Relaxed crystal structures

Y2Pt3Al5 (Cmc21), relaxed in r2SCAN:
{"group": "Cmc2_1", "cell": {"a": 4.294, "b": 25.004, "c": 6.72}, "sites": [["Y", "4a", 0, 0.0188, 0], ["Y", "4a", 0, 0.3253, 0.034], ["Pt", "4a", 0, 0.1078, 0.7434], ["Pt", "4a", 0, 0.2734, 0.5527], ["Pt", "4a", 0, 0.4492, 0.7828], ["Al", "4a", 0, 0.1009, 0.3558], ["Al", "4a", 0, 0.2065, 0.8486], ["Al", "4a", 0, 0.2121, 0.2498], ["Al", "4a", 0, 0.3739, 0.506], ["Al", "4a", 0, 0.4457, 0.1717]]}

Ag6Al7O12 (P-31m), relaxed in r2SCAN:
{"group": "P-31m", "cell": {"a": 4.917, "c": 12.752}, "sites": [["Al", "1a", 0, 0, 0], ["O", "6k", 0.3057, 0, 0.0966], ["Al", "6k", 0.662, 0, 0.175], ["O", "2e", 0, 0, 0.2599], ["O", "4h", "1/3", "2/3", 0.2479], ["Ag", "6k", 0.3338, 0, 0.4086]]}

Ag6Al7O12 (C2/m), relaxed in r2SCAN:
{"group": "C2/m", "cell": {"a": 4.917, "b": 8.52, "c": 13.202, "beta": 96.99}, "sites": [["Al", "2a", 0, 0, 0], ["O", "4i", 0.3371, 0, 0.0939], ["O", "8j", 0.8775, 0.1532, 0.0939], ["Al", "4i", 0.7185, 0, 0.1705], ["Al", "8j", 0.7244, 0.3313, 0.1705], ["O", "4i", 0.0815, 0, 0.2498], ["O", "8j", 0.0787, 0.3333, 0.2408], ["Ag", "4i", 0.1404, 0, 0.4124], ["Ag", "8j", 0.1377, 0.3331, 0.4089]]}

Ag6Al7O12 (P-31m), relaxed in r2SCAN:
{"group": "P-31m", "cell": {"a": 4.889, "c": 13.147}, "sites": [["Al", "1a", 0, 0, 0], ["O", "6k", 0.3075, 0, 0.0947], ["Al", "2e", 0, 0, 0.19], ["Al", "4h", "1/3", "2/3", 0.1618], ["O", "6k", 0.6546, 0, 0.2446], ["Ag", "6k", 0.6651, 0, 0.41]]}

Li2PtAl3O6 (R-3m), relaxed in r2SCAN:
{"group": "R-3m", "cell": {"a": 2.808, "c": 46.327}, "sites": [["Pt", "3a", 0, 0, 0], ["Al", "3b", 0, 0, 0.5], ["Al", "6c", 0, 0, 0.2686], ["Li", "6c", 0, 0, 0.1158], ["O", "6c", 0, 0, 0.0441], ["O", "6c", 0, 0, 0.4201], ["O", "6c", 0, 0, 0.1886]]}

Li2PtAl3O6 (R-3m), relaxed in PBEsol:
{"group": "R-3m", "cell": {"a": 2.81, "c": 46.341}, "sites": [["Pt", "3a", 0, 0, 0], ["Al", "3b", 0, 0, 0.5], ["Al", "6c", 0, 0, 0.2688], ["Li", "6c", 0, 0, 0.1157], ["O", "6c", 0, 0, 0.0438], ["O", "6c", 0, 0, 0.4201], ["O", "6c", 0, 0, 0.1887]]}

AgPtAl2O4 (P2/m), relaxed in r2SCAN:
{"group": "P2/m", "cell": {"a": 4.973, "b": 2.834, "c": 6.303, "beta": 105.13}, "sites": [["Pt", "1a", 0, 0, 0], ["Ag", "1e", 0.5, 0.5, 0], ["Al", "1f", 0, 0.5, 0.5], ["Al", "1g", 0.5, 0, 0.5], ["O", "2m", 0.11, 0, 0.3367], ["O", "2n", 0.6195, 0.5, 0.3489]]}

Na2PtAl3O6 (R-3m), relaxed in r2SCAN:
{"group": "R-3m", "cell": {"a": 2.849, "c": 49.709}, "sites": [["Pt", "3a", 0, 0, 0], ["Al", "3b", 0, 0, 0.5], ["Al", "6c", 0, 0, 0.2732], ["Na", "6c", 0, 0, 0.1135], ["O", "6c", 0, 0, 0.0411], ["O", "6c", 0, 0, 0.4138], ["O", "6c", 0, 0, 0.1869]]}

Li2PtAl3O6 (P63/mmc), relaxed in r2SCAN:
{"group": "P6_3/mmc", "cell": {"a": 2.808, "c": 30.892}, "sites": [["Al", "2a", 0, 0, 0], ["O", "4f", "1/3", "2/3", 0.5328], ["Li", "4f", "1/3", "2/3", 0.0763], ["O", "4e", 0, 0, 0.1198], ["Al", "4f", "1/3", "2/3", 0.6529], ["O", "4f", "1/3", "2/3", 0.1839], ["Pt", "2c", "1/3", "2/3", 0.25]]}

Li2PtAl3O6 (R-3m), relaxed in r2SCAN:
{"group": "R-3m", "cell": {"a": 2.808, "c": 92.643}, "sites": [["Al", "3a", 0, 0, 0], ["Al", "3b", 0, 0, 0.5], ["Al", "6c", 0, 0, 0.2685], ["Al", "6c", 0, 0, 0.1158], ["Pt", "6c", 0, 0, 0.3658], ["Li", "6c", 0, 0, 0.4237], ["Li", "6c", 0, 0, 0.1921], ["O", "6c", 0, 0, 0.3437], ["O", "6c", 0, 0, 0.3879], ["O", "6c", 0, 0, 0.0759], ["O", "6c", 0, 0, 0.2285], ["O", "6c", 0, 0, 0.4601], ["O", "6c", 0, 0, 0.1557]]}
